Relaxed structures from a DFT study of Al on Si's site at the Si core of the basal 30° Shockley partial in SiC (P63mc)

They can include metastable forms and reference structures, such as a clean host or a free molecule. Learned potentials proposed many of the starting structures, and made any amorphous part.

The host alone in the dipole's cell (448 C and 448 Si atoms), relaxed in r2SCAN:
896
Lattice="19.1785 -20.1684 -0.681 18.2296 20.1684 0.7312 0 0 12.3107" pbc="T T T"
Si 11.869 0.265 0.047
Si 20.817 -2.199 0.133
C 15.395 -0.33 0.087
C 17.27 -17.957 0.191
Si 20.835 -17.332 0.195
C 20.887 -15.442 0.249
C 20.897 -5.353 0.242
Si 19.105 -4.729 0.229
C 19.052 -2.834 0.159
C 24.432 -2.8 0.185
Si 15.491 -2.219 0.194
Si 26.208 -2.137 0.197
C 15.552 -15.434 0.285
Si 19.113 -14.809 0.26
C 19.141 -12.913 0.291
C 24.501 -12.926 0.314
Si 15.585 -12.288 0.325
Si 20.925 -12.289 0.291
C 15.593 -10.404 0.325
C 20.932 -10.398 0.303
Si 17.369 -9.772 0.302
Si 22.714 -9.762 0.323
C 17.362 -7.879 0.285
C 22.706 -7.861 0.317
Si 15.582 -7.261 0.299
Si 20.918 -7.244 0.284
C 15.562 -5.375 0.272
Si 13.782 -4.756 0.312
Si 24.473 -4.696 0.278
C 13.742 -2.863 0.276
Si 10.249 -2.318 0.337
C 13.806 -12.904 0.364
C 10.257 -10.391 0.427
C 26.288 -10.403 0.384
Si 12.037 -9.774 0.376
C 12.033 -7.892 0.357
Si 10.253 -7.286 0.418
Si 26.285 -7.211 0.392
C 10.249 -5.414 0.422
C 26.28 -5.299 0.359
Si 28.071 -9.768 0.451
C 28.067 -7.856 0.477
Si 8.479 -4.785 0.496
Si 29.895 -4.699 0.543
C 8.486 -2.907 0.536
C 31.673 -5.351 0.596
C 29.94 -2.801 0.603
Si 8.666 0.248 0.592
C 3.219 -2.845 0.666
Si 4.998 -2.222 0.65
Si 31.754 -2.192 0.69
C 5.073 -0.327 0.748
C 31.88 -0.297 0.836
Si 3.325 0.312 0.777
Si 35.421 0.321 0.837
Si 30.143 0.344 0.91
C 3.425 2.203 0.873
Si 7.05 2.787 0.938
C 8.847 2.115 0.989
C 30.202 2.242 1.025
Si 33.74 2.845 0.961
C 7.09 4.685 0.996
Si 5.303 5.338 0.964
Si 7.112 7.861 1.04
Si 28.48 2.971 1.142
Si 10.698 5.297 1.122
Si 32.017 5.375 1.069
C 10.69 7.212 1.124
C 28.491 4.827 1.163
Si 26.71 5.42 1.241
C 26.708 7.297 1.232
Si 12.472 7.853 1.206
Si 28.488 7.904 1.173
C 12.465 9.753 1.216
Si 24.926 10.399 1.228
C 24.928 12.28 1.223
Si 12.472 12.923 1.248
C 24.998 2.252 1.316
C 12.497 4.684 1.259
C 23.182 4.753 1.322
Si 16.077 5.349 1.328
Si 21.404 5.372 1.343
C 16.053 7.246 1.284
C 21.384 7.264 1.31
Si 17.828 7.876 1.304
Si 23.154 7.896 1.284
C 17.818 9.765 1.292
C 23.149 9.776 1.266
Si 14.249 10.389 1.262
Si 19.597 10.399 1.292
C 14.253 12.29 1.282
C 19.603 12.292 1.3
Si 17.827 12.915 1.308
Si 23.158 12.908 1.27
C 17.853 14.804 1.339
C 23.174 14.791 1.301
Si 16.081 15.438 1.339
Si 21.41 15.431 1.337
Si 25.073 0.352 1.437
C 14.341 2.189 1.423
C 19.706 2.216 1.428
Si 12.524 2.786 1.354
Si 17.918 2.837 1.427
Si 23.223 2.865 1.372
C 17.866 4.726 1.359
C 16.132 17.334 1.4
Si 17.922 17.964 1.417
C 23.342 -0.297 1.526
Si 19.807 0.32 1.535
C 18.002 19.859 1.495
C 18.059 -0.322 1.575
Si 14.452 0.298 1.601
C 19.931 -17.959 1.72
Si 18.167 -17.329 1.739
C 16.394 -2.846 1.732
C 21.73 -2.822 1.695
Si 18.15 -2.21 1.686
Si 23.501 -2.182 1.689
C 12.663 -0.352 1.694
C 18.215 -15.439 1.793
Si 16.446 -14.805 1.824
Si 21.792 -14.815 1.797
C 21.819 -12.916 1.828
Si 18.252 -12.29 1.834
C 18.26 -10.402 1.84
Si 20.039 -9.768 1.838
C 14.695 -7.881 1.847
C 20.031 -7.872 1.825
Si 18.248 -7.253 1.816
C 18.225 -5.365 1.78
C 23.582 -5.334 1.819
Si 16.441 -4.739 1.793
Si 21.782 -4.718 1.775
C 27.207 -2.721 1.816
Si 12.828 -2.234 1.808
C 16.471 -12.913 1.855
Si 12.924 -12.275 1.914
Si 23.606 -12.293 1.85
C 12.928 -10.398 1.907
C 23.61 -10.396 1.869
Si 14.702 -9.771 1.867
Si 25.394 -9.76 1.914
C 25.388 -7.848 1.92
Si 12.913 -7.266 1.883
Si 23.597 -7.23 1.861
C 12.894 -5.379 1.867
Si 11.114 -4.758 1.944
Si 27.191 -4.654 1.904
Si 9.364 -9.775 1.975
C 9.362 -7.899 1.962
Si 7.589 -7.277 2.022
Si 28.966 -7.224 2.034
C 7.598 -5.401 2.045
C 11.067 -2.832 1.951
C 28.975 -5.318 2.051
Si 5.838 -4.75 2.105
Si 7.665 -2.259 2.117
Si 29.052 -2.159 2.144
Si 32.581 -4.722 2.16
C 5.876 -2.856 2.163
C 32.632 -2.825 2.227
Si 2.347 -2.209 2.216
C 7.826 -0.367 2.195
Si 34.432 -2.201 2.266
C 2.419 -0.314 2.293
Si 0.667 0.319 2.316
Si 6.025 0.287 2.277
Si 27.635 0.55 2.347
C 34.521 -0.306 2.365
Si 32.763 0.329 2.402
C 6.125 2.175 2.445
Si 4.343 2.82 2.429
C 29.274 -0.293 2.455
C 32.845 2.219 2.495
C 4.394 4.713 2.487
Si 9.781 2.727 2.619
Si 31.093 2.861 2.566
C 9.791 4.645 2.625
C 31.125 4.75 2.614
Si 8.001 5.309 2.559
C 8.008 7.222 2.584
C 27.62 2.369 2.705
Si 29.37 5.418 2.694
C 29.377 7.296 2.704
Si 9.793 7.849 2.653
C 9.787 9.755 2.679
Si 11.569 10.392 2.745
Si 25.852 2.918 2.825
C 25.828 4.791 2.798
Si 13.395 5.329 2.8
Si 24.054 5.397 2.845
C 13.375 7.231 2.76
C 24.043 7.282 2.821
Si 15.154 7.866 2.811
Si 20.494 7.884 2.846
Si 25.818 7.903 2.777
C 15.144 9.759 2.807
C 20.486 9.77 2.83
C 25.815 9.777 2.759
Si 16.925 10.394 2.829
Si 22.262 10.402 2.81
C 11.569 12.3 2.772
C 16.932 12.291 2.842
C 22.267 12.29 2.811
Si 15.153 12.915 2.83
Si 20.495 12.914 2.839
C 11.607 2.135 2.896
C 22.356 2.23 2.93
C 15.191 4.713 2.868
C 20.527 4.736 2.894
Si 18.746 5.361 2.89
C 18.721 7.255 2.85
C 15.178 14.807 2.862
C 20.516 14.801 2.87
Si 18.749 15.436 2.888
C 18.795 17.33 2.945
C 26.054 -0.247 2.99
Si 22.446 0.335 3.046
C 17.038 2.206 2.976
Si 15.239 2.824 2.95
Si 20.577 2.847 2.953
C 15.404 -0.334 3.132
C 20.699 -0.311 3.093
Si 17.15 0.31 3.089
C 19.05 -2.834 3.239
Si 20.815 -2.199 3.213
C 17.27 -17.957 3.269
Si 20.836 -17.333 3.271
C 20.888 -15.442 3.326
Si 19.113 -14.809 3.337
C 15.563 -5.376 3.346
C 20.896 -5.354 3.321
Si 19.104 -4.729 3.308
C 13.743 -2.867 3.333
C 24.448 -2.787 3.261
Si 15.492 -2.222 3.259
Si 26.236 -2.118 3.28
Si 11.792 0.254 3.295
C 15.553 -15.434 3.362
C 13.807 -12.904 3.442
C 19.141 -12.914 3.368
C 24.499 -12.923 3.391
Si 15.585 -12.288 3.401
Si 20.925 -12.29 3.369
C 15.593 -10.404 3.4
C 20.932 -10.398 3.38
Si 17.369 -9.772 3.379
Si 22.714 -9.763 3.401
C 12.033 -7.893 3.434
C 17.362 -7.879 3.361
C 22.705 -7.862 3.395
Si 15.583 -7.261 3.376
Si 20.918 -7.244 3.362
C 26.283 -5.299 3.434
Si 13.783 -4.758 3.384
Si 24.479 -4.69 3.355
C 10.257 -10.389 3.505
C 26.288 -10.403 3.462
Si 12.037 -9.774 3.452
Si 28.071 -9.768 3.528
Si 10.253 -7.287 3.486
Si 26.285 -7.211 3.469
C 10.248 -5.416 3.492
C 28.067 -7.855 3.554
Si 8.476 -4.791 3.585
Si 29.894 -4.7 3.626
C 8.474 -2.917 3.646
Si 10.229 -2.317 3.598
C 31.672 -5.351 3.675
C 3.22 -2.844 3.737
C 29.936 -2.803 3.694
Si 4.999 -2.221 3.72
Si 31.748 -2.187 3.774
C 5.082 -0.327 3.792
Si 3.329 0.312 3.834
Si 8.593 0.262 3.841
C 31.86 -0.293 3.933
Si 35.423 0.321 3.915
C 3.427 2.202 3.948
Si 30.102 0.352 4.005
Si 7.036 2.803 4.023
Si 33.74 2.846 4.038
Si 5.299 5.343 4.043
C 8.812 2.138 4.085
C 30.205 2.24 4.109
C 7.082 4.695 4.075
Si 32.018 5.374 4.147
Si 7.111 7.86 4.118
C 10.218 -0.507 4.16
Si 28.475 2.928 4.229
C 28.486 4.803 4.245
Si 10.7 5.297 4.197
C 10.69 7.212 4.2
C 12.503 4.688 4.33
Si 26.712 5.415 4.319
C 26.71 7.295 4.31
Si 12.473 7.852 4.283
Si 28.487 7.907 4.251
C 12.465 9.753 4.294
C 23.15 9.776 4.343
Si 14.249 10.389 4.339
Si 24.927 10.4 4.305
C 24.929 12.282 4.3
Si 12.472 12.923 4.326
Si 23.159 12.909 4.345
C 24.998 2.261 4.39
Si 12.537 2.796 4.426
Si 23.224 2.866 4.447
C 17.864 4.725 4.437
C 23.182 4.754 4.399
Si 16.076 5.348 4.406
Si 21.405 5.373 4.42
C 16.052 7.245 4.362
C 21.384 7.265 4.387
Si 17.828 7.875 4.382
Si 23.154 7.897 4.362
C 17.818 9.765 4.37
Si 19.597 10.398 4.37
C 14.253 12.291 4.36
C 19.603 12.292 4.378
Si 17.827 12.915 4.386
C 17.853 14.804 4.417
C 23.174 14.792 4.374
Si 16.081 15.438 4.416
Si 21.41 15.431 4.412
Si 25.113 0.369 4.498
C 14.357 2.191 4.495
C 19.704 2.215 4.507
Si 17.915 2.835 4.506
C 16.133 17.333 4.477
Si 17.922 17.964 4.495
C 23.363 -0.289 4.587
Si 19.797 0.32 4.615
C 18.003 19.859 4.574
C 18.041 -0.32 4.656
Si 14.537 0.297 4.663
C 19.933 -17.96 4.797
Si 18.167 -17.33 4.816
C 16.383 -2.843 4.811
C 21.734 -2.82 4.77
Si 18.143 -2.209 4.765
Si 23.506 -2.174 4.762
C 12.848 -0.367 4.751
C 18.216 -15.44 4.871
Si 16.446 -14.805 4.902
Si 21.789 -14.811 4.876
C 16.47 -12.912 4.932
C 21.817 -12.914 4.906
Si 18.252 -12.29 4.912
Si 23.606 -12.294 4.929
C 18.259 -10.401 4.917
C 23.61 -10.396 4.947
Si 14.707 -9.777 4.945
Si 20.038 -9.768 4.916
C 14.706 -7.894 4.925
C 20.029 -7.872 4.902
Si 18.246 -7.253 4.894
Si 23.598 -7.23 4.937
C 12.928 -5.419 4.945
C 18.222 -5.364 4.859
C 23.583 -5.335 4.894
Si 16.436 -4.738 4.871
Si 21.784 -4.716 4.852
C 27.198 -2.731 4.897
Si 12.874 -2.261 4.881
Si 12.924 -12.274 4.991
C 12.929 -10.396 4.984
Si 25.394 -9.76 4.991
C 9.365 -7.891 5.041
C 25.388 -7.847 4.997
Si 12.93 -7.286 4.961
Si 11.154 -4.838 5.018
Si 27.188 -4.658 4.982
C 11.167 -3.008 5.021
Si 9.366 -9.771 5.053
Si 7.588 -7.278 5.101
Si 28.965 -7.225 5.112
C 7.59 -5.405 5.125
C 28.973 -5.322 5.13
Si 5.828 -4.756 5.184
Si 32.583 -4.724 5.236
C 5.843 -2.87 5.243
Si 7.602 -2.251 5.199
Si 29.023 -2.148 5.223
C 32.637 -2.828 5.303
Si 2.354 -2.209 5.293
Si 34.434 -2.201 5.343
C 7.614 -0.358 5.296
C 2.438 -0.313 5.37
C 34.527 -0.306 5.44
Si 0.675 0.317 5.393
Si 5.928 0.303 5.368
C 29.162 -0.262 5.516
Si 32.774 0.331 5.471
C 6.101 2.189 5.525
Si 4.333 2.832 5.51
C 32.849 2.221 5.573
Si 31.097 2.863 5.64
C 4.388 4.721 5.565
Si 8.002 5.31 5.636
Si 9.8 2.74 5.687
C 9.797 4.653 5.702
C 31.127 4.752 5.691
C 8.008 7.222 5.662
Si 9.793 7.849 5.73
C 27.591 2.373 5.778
Si 29.372 5.421 5.763
C 13.374 7.229 5.839
C 29.378 7.297 5.778
C 9.787 9.755 5.757
C 25.816 9.779 5.836
Si 11.569 10.392 5.823
C 11.569 12.3 5.85
C 10.244 -0.515 5.9
Si 25.837 2.929 5.9
C 15.189 4.712 5.948
C 25.822 4.798 5.878
Si 13.393 5.325 5.88
Si 24.051 5.4 5.923
C 18.722 7.255 5.928
C 24.042 7.284 5.899
Si 15.154 7.865 5.889
Si 20.494 7.884 5.924
Si 25.818 7.904 5.854
C 15.143 9.758 5.884
C 20.486 9.77 5.907
Si 16.925 10.394 5.907
Si 22.263 10.403 5.887
C 16.932 12.29 5.92
C 22.269 12.292 5.889
Si 15.153 12.914 5.908
Si 20.496 12.915 5.917
C 15.179 14.806 5.939
C 20.518 14.802 5.948
C 25.948 -0.285 6.046
C 11.638 2.154 5.956
C 22.36 2.23 6.007
Si 15.236 2.823 6.031
Si 20.579 2.847 6.03
C 20.528 4.736 5.971
Si 18.746 5.36 5.967
Si 18.75 15.436 5.965
C 18.798 17.331 6.023
Si 22.457 0.335 6.114
Si 27.59 0.554 6.141
C 17.035 2.206 6.058
C 15.395 -0.33 6.243
C 20.707 -0.311 6.166
Si 11.869 0.265 6.202
Si 17.145 0.311 6.187
C 17.27 -17.957 6.347
C 19.052 -2.834 6.314
C 24.432 -2.8 6.34
Si 15.491 -2.219 6.349
Si 20.817 -2.199 6.289
Si 20.835 -17.332 6.35
C 15.552 -15.434 6.441
C 20.887 -15.442 6.404
Si 19.113 -14.809 6.415
C 19.141 -12.913 6.446
Si 20.925 -12.289 6.447
C 17.362 -7.879 6.44
Si 20.918 -7.244 6.439
C 15.562 -5.375 6.427
C 20.897 -5.353 6.398
Si 19.105 -4.729 6.385
Si 24.473 -4.696 6.434
C 13.742 -2.863 6.431
Si 26.208 -2.137 6.352
C 13.806 -12.904 6.52
C 24.501 -12.926 6.469
Si 15.585 -12.288 6.48
C 15.593 -10.404 6.48
C 20.932 -10.398 6.458
C 26.288 -10.403 6.54
Si 12.037 -9.774 6.531
Si 17.369 -9.772 6.458
Si 22.714 -9.762 6.479
C 12.033 -7.892 6.512
C 22.706 -7.861 6.473
Si 15.582 -7.261 6.454
Si 26.285 -7.211 6.547
C 26.28 -5.299 6.514
Si 13.782 -4.756 6.467
Si 10.25 -2.318 6.493
C 10.257 -10.391 6.583
Si 28.071 -9.768 6.606
C 28.067 -7.856 6.632
Si 10.253 -7.286 6.573
C 10.249 -5.414 6.577
Si 8.479 -4.785 6.651
Si 29.895 -4.699 6.699
C 8.486 -2.906 6.691
Si 8.667 0.248 6.747
C 31.673 -5.351 6.752
C 3.219 -2.845 6.821
C 29.94 -2.801 6.759
Si 4.998 -2.222 6.806
Si 31.753 -2.192 6.845
C 5.073 -0.327 6.904
Si 3.325 0.312 6.932
C 31.88 -0.297 6.992
Si 35.421 0.321 6.993
C 3.425 2.203 7.029
Si 30.142 0.344 7.065
C 8.847 2.115 7.144
Si 7.05 2.787 7.093
Si 33.739 2.845 7.116
Si 5.303 5.338 7.12
C 30.202 2.242 7.181
C 7.09 4.685 7.151
Si 32.017 5.375 7.225
Si 7.112 7.861 7.196
Si 28.48 2.971 7.297
C 28.491 4.827 7.319
Si 10.698 5.297 7.277
C 10.69 7.212 7.279
Si 28.488 7.904 7.328
C 12.497 4.684 7.414
Si 26.71 5.42 7.396
C 16.053 7.246 7.439
C 26.708 7.297 7.387
Si 12.472 7.853 7.361
Si 23.154 7.896 7.44
C 12.465 9.753 7.371
C 17.818 9.765 7.448
C 23.149 9.776 7.421
Si 14.249 10.389 7.417
Si 19.597 10.399 7.448
Si 24.926 10.399 7.383
C 14.253 12.29 7.437
C 24.928 12.28 7.379
Si 12.472 12.923 7.403
Si 23.158 12.908 7.425
C 24.998 2.252 7.471
Si 12.524 2.786 7.509
Si 23.223 2.865 7.527
C 17.866 4.726 7.514
C 23.182 4.753 7.478
Si 16.077 5.349 7.483
Si 21.404 5.372 7.498
C 21.384 7.264 7.465
Si 17.828 7.876 7.46
C 19.603 12.292 7.455
Si 17.827 12.915 7.463
C 17.852 14.804 7.494
C 23.174 14.791 7.456
Si 16.081 15.438 7.494
Si 21.41 15.431 7.492
Si 25.073 0.352 7.592
C 14.341 2.189 7.578
C 19.706 2.216 7.583
Si 17.918 2.837 7.582
C 16.132 17.334 7.555
Si 17.922 17.964 7.572
C 18.059 -0.322 7.73
C 23.342 -0.297 7.682
Si 19.807 0.32 7.69
C 18.002 19.859 7.65
Si 18.15 -2.21 7.842
Si 23.501 -2.181 7.844
C 12.663 -0.352 7.85
Si 14.452 0.298 7.756
C 19.931 -17.959 7.875
Si 18.166 -17.329 7.894
C 18.215 -15.439 7.949
C 18.225 -5.365 7.936
Si 16.441 -4.739 7.948
Si 21.782 -4.718 7.931
C 16.394 -2.846 7.888
C 21.73 -2.822 7.85
Si 16.446 -14.805 7.979
Si 21.792 -14.815 7.952
C 16.471 -12.913 8.01
C 21.819 -12.916 7.984
Si 18.252 -12.29 7.99
Si 23.606 -12.293 8.006
C 18.26 -10.402 7.995
C 23.61 -10.396 8.024
Si 14.702 -9.771 8.022
Si 20.039 -9.768 7.994
C 14.695 -7.881 8.002
C 20.031 -7.872 7.98
Si 12.913 -7.266 8.039
Si 18.248 -7.253 7.972
Si 23.597 -7.23 8.016
C 12.894 -5.38 8.023
C 23.582 -5.334 7.975
C 27.207 -2.721 7.971
Si 12.828 -2.234 7.963
Si 12.924 -12.275 8.069
C 12.928 -10.398 8.062
Si 9.364 -9.775 8.13
Si 25.394 -9.76 8.069
C 9.362 -7.899 8.117
C 25.388 -7.848 8.075
Si 11.114 -4.758 8.099
Si 27.191 -4.654 8.059
C 11.067 -2.832 8.106
Si 7.589 -7.277 8.178
Si 28.965 -7.224 8.189
C 7.598 -5.401 8.201
C 28.975 -5.318 8.206
Si 5.838 -4.75 8.261
Si 32.581 -4.722 8.315
C 5.876 -2.856 8.319
Si 7.665 -2.259 8.273
Si 29.052 -2.159 8.299
C 32.632 -2.825 8.383
Si 2.347 -2.209 8.371
Si 34.431 -2.201 8.422
C 7.826 -0.367 8.351
C 2.419 -0.314 8.449
Si 6.025 0.287 8.432
C 34.521 -0.306 8.521
Si 0.667 0.319 8.471
Si 27.635 0.55 8.503
C 29.274 -0.293 8.61
Si 32.762 0.329 8.557
C 6.125 2.175 8.6
Si 4.343 2.82 8.585
C 4.394 4.713 8.643
C 32.845 2.219 8.651
Si 31.093 2.861 8.721
Si 8.001 5.309 8.714
C 8.008 7.222 8.74
Si 9.781 2.727 8.775
C 9.791 4.646 8.781
C 31.125 4.75 8.77
Si 29.37 5.418 8.85
Si 9.793 7.849 8.808
C 9.787 9.755 8.835
C 27.62 2.369 8.86
C 13.375 7.231 8.916
C 29.377 7.296 8.859
Si 25.818 7.903 8.932
C 25.815 9.777 8.914
Si 11.569 10.392 8.901
C 11.569 12.3 8.927
Si 25.852 2.918 8.98
C 15.191 4.713 9.023
C 20.527 4.736 9.049
C 25.828 4.791 8.953
Si 13.395 5.329 8.955
Si 18.746 5.361 9.045
Si 24.054 5.397 9
C 18.721 7.255 9.006
C 24.043 7.282 8.976
Si 15.154 7.866 8.966
Si 20.494 7.884 9.001
C 15.144 9.759 8.962
C 20.486 9.77 8.985
Si 16.925 10.394 8.984
Si 22.262 10.402 8.965
C 16.932 12.291 8.998
C 22.267 12.29 8.966
Si 15.153 12.915 8.986
Si 20.495 12.914 8.994
C 15.178 14.807 9.017
C 20.516 14.801 9.025
Si 18.749 15.436 9.043
C 26.055 -0.247 9.145
C 11.607 2.135 9.052
C 17.038 2.206 9.131
C 22.356 2.23 9.086
Si 15.239 2.824 9.106
Si 20.577 2.847 9.108
C 18.795 17.33 9.101
C 20.699 -0.311 9.248
Si 17.15 0.31 9.244
Si 22.446 0.335 9.202
C 15.404 -0.334 9.287
C 17.27 -17.957 9.424
Si 20.836 -17.333 9.426
C 19.05 -2.834 9.395
C 24.448 -2.787 9.417
Si 15.492 -2.223 9.414
Si 20.815 -2.199 9.369
Si 26.236 -2.118 9.436
C 15.553 -15.434 9.518
C 20.888 -15.442 9.482
Si 19.113 -14.809 9.492
C 19.141 -12.914 9.524
C 24.499 -12.923 9.547
Si 20.925 -12.29 9.524
C 20.932 -10.398 9.535
Si 17.369 -9.772 9.534
C 17.362 -7.879 9.516
Si 15.583 -7.261 9.532
Si 20.918 -7.244 9.517
C 15.563 -5.376 9.502
C 20.896 -5.354 9.477
Si 13.783 -4.758 9.54
Si 19.104 -4.729 9.464
Si 24.479 -4.69 9.511
C 13.743 -2.867 9.488
Si 11.792 0.254 9.451
C 13.807 -12.904 9.597
Si 15.585 -12.288 9.556
C 15.593 -10.404 9.555
C 26.288 -10.403 9.617
Si 12.037 -9.774 9.607
Si 22.714 -9.763 9.557
C 12.033 -7.893 9.589
C 22.705 -7.862 9.551
Si 10.253 -7.287 9.641
Si 26.285 -7.211 9.624
C 10.248 -5.416 9.647
C 26.283 -5.299 9.59
C 10.257 -10.389 9.661
Si 28.071 -9.768 9.683
C 28.067 -7.855 9.709
Si 8.476 -4.791 9.74
C 31.672 -5.351 9.83
Si 29.894 -4.7 9.781
C 8.474 -2.917 9.802
C 29.936 -2.803 9.849
Si 10.229 -2.317 9.753
C 3.22 -2.844 9.893
Si 4.999 -2.221 9.875
Si 31.748 -2.187 9.93
C 5.082 -0.327 9.947
Si 3.329 0.312 9.989
Si 8.593 0.262 9.996
C 31.86 -0.293 10.088
Si 35.423 0.321 10.071
C 3.427 2.202 10.103
Si 30.102 0.352 10.161
C 8.812 2.138 10.241
Si 7.036 2.803 10.178
Si 33.74 2.846 10.194
C 7.082 4.695 10.23
Si 5.299 5.343 10.198
C 10.218 -0.507 10.315
C 30.205 2.24 10.265
Si 32.018 5.374 10.302
Si 7.111 7.86 10.273
Si 28.475 2.928 10.384
C 28.486 4.803 10.4
Si 10.7 5.297 10.352
C 10.69 7.212 10.355
Si 12.473 7.852 10.438
Si 28.487 7.907 10.406
C 12.465 9.753 10.449
C 24.998 2.261 10.545
C 12.503 4.688 10.485
Si 26.712 5.415 10.474
C 16.052 7.245 10.517
C 21.384 7.265 10.542
C 26.71 7.295 10.465
Si 17.828 7.875 10.538
Si 23.154 7.897 10.517
C 17.818 9.765 10.525
C 23.15 9.776 10.498
Si 14.249 10.389 10.495
Si 19.597 10.398 10.526
Si 24.927 10.4 10.46
C 14.253 12.291 10.515
C 19.603 12.292 10.533
C 24.929 12.282 10.455
Si 12.472 12.923 10.481
Si 17.827 12.915 10.542
Si 23.159 12.909 10.501
C 23.174 14.792 10.529
Si 12.537 2.796 10.581
Si 23.224 2.866 10.602
C 17.864 4.725 10.592
C 23.182 4.754 10.555
Si 16.076 5.348 10.561
Si 21.405 5.373 10.575
C 17.853 14.804 10.573
Si 16.081 15.438 10.572
Si 21.41 15.431 10.567
C 16.133 17.333 10.633
C 23.363 -0.289 10.742
Si 25.113 0.37 10.653
C 14.357 2.191 10.65
C 19.704 2.215 10.662
Si 17.915 2.835 10.661
Si 17.922 17.964 10.65
C 18.003 19.859 10.729
C 18.041 -0.32 10.811
Si 14.537 0.297 10.818
Si 19.797 0.32 10.77
C 21.734 -2.82 10.925
Si 18.143 -2.209 10.92
Si 23.506 -2.174 10.917
C 12.847 -0.367 10.906
C 19.934 -17.96 10.953
Si 18.167 -17.33 10.972
C 18.216 -15.44 11.026
Si 21.789 -14.811 11.031
Si 18.246 -7.253 11.05
C 18.222 -5.364 11.014
C 23.583 -5.335 11.049
Si 16.436 -4.738 11.027
Si 21.784 -4.716 11.007
C 16.383 -2.843 10.967
Si 12.874 -2.261 11.037
Si 16.446 -14.805 11.057
C 16.47 -12.912 11.088
C 21.817 -12.914 11.062
Si 12.924 -12.274 11.146
Si 18.252 -12.29 11.068
Si 23.606 -12.294 11.084
C 12.929 -10.396 11.139
C 18.259 -10.401 11.073
C 23.61 -10.396 11.102
Si 14.707 -9.777 11.1
Si 20.038 -9.768 11.071
Si 25.394 -9.76 11.147
C 14.706 -7.894 11.08
C 20.029 -7.872 11.058
Si 12.93 -7.286 11.116
Si 23.598 -7.23 11.092
C 12.928 -5.419 11.1
Si 27.189 -4.658 11.137
C 27.198 -2.731 11.052
Si 9.366 -9.771 11.209
C 9.365 -7.891 11.196
C 25.388 -7.847 11.153
Si 11.154 -4.838 11.173
C 11.167 -3.009 11.176
Si 7.588 -7.278 11.257
Si 28.965 -7.226 11.267
C 7.59 -5.405 11.281
C 28.973 -5.322 11.285
Si 5.828 -4.756 11.339
Si 32.583 -4.724 11.392
C 5.843 -2.87 11.398
Si 7.602 -2.251 11.354
Si 2.354 -2.209 11.449
Si 29.022 -2.148 11.378
C 32.637 -2.828 11.458
Si 34.434 -2.201 11.498
C 7.614 -0.358 11.451
C 2.438 -0.313 11.525
Si 0.675 0.317 11.548
Si 5.928 0.303 11.524
C 34.528 -0.306 11.595
Si 32.774 0.331 11.626
C 29.162 -0.262 11.671
C 6.101 2.189 11.68
C 32.849 2.221 11.728
Si 4.333 2.832 11.665
C 4.388 4.721 11.721
Si 9.8 2.74 11.842
Si 31.097 2.863 11.795
C 31.127 4.752 11.846
Si 8.002 5.31 11.791
C 8.008 7.222 11.818
C 27.591 2.373 11.934
C 9.797 4.653 11.858
Si 29.372 5.421 11.919
C 29.378 7.297 11.933
Si 9.793 7.849 11.886
C 9.787 9.755 11.912
C 25.822 4.798 12.033
Si 13.393 5.326 12.036
C 13.374 7.229 11.994
Si 15.154 7.865 12.044
Si 25.818 7.904 12.009
C 15.143 9.758 12.04
C 25.816 9.779 11.991
Si 11.569 10.392 11.978
Si 22.263 10.403 12.042
C 11.569 12.3 12.005
C 22.269 12.292 12.044
C 10.244 -0.515 12.055
C 11.638 2.154 12.111
Si 25.837 2.929 12.055
C 15.189 4.713 12.104
C 20.528 4.736 12.126
Si 18.746 5.36 12.123
Si 24.051 5.4 12.078
C 18.722 7.255 12.083
C 24.042 7.284 12.054
Si 20.494 7.884 12.079
C 20.486 9.77 12.063
Si 16.925 10.393 12.062
C 16.932 12.29 12.075
Si 15.153 12.914 12.064
Si 20.496 12.915 12.072
C 15.179 14.806 12.095
C 20.518 14.802 12.103
Si 18.75 15.436 12.121
C 25.948 -0.285 12.202
C 17.035 2.206 12.213
C 22.36 2.23 12.163
Si 15.236 2.823 12.186
Si 20.579 2.847 12.185
C 18.798 17.331 12.178
C 20.707 -0.311 12.321
Si 17.145 0.311 12.342
Si 22.457 0.335 12.269
Si 27.59 0.554 12.297
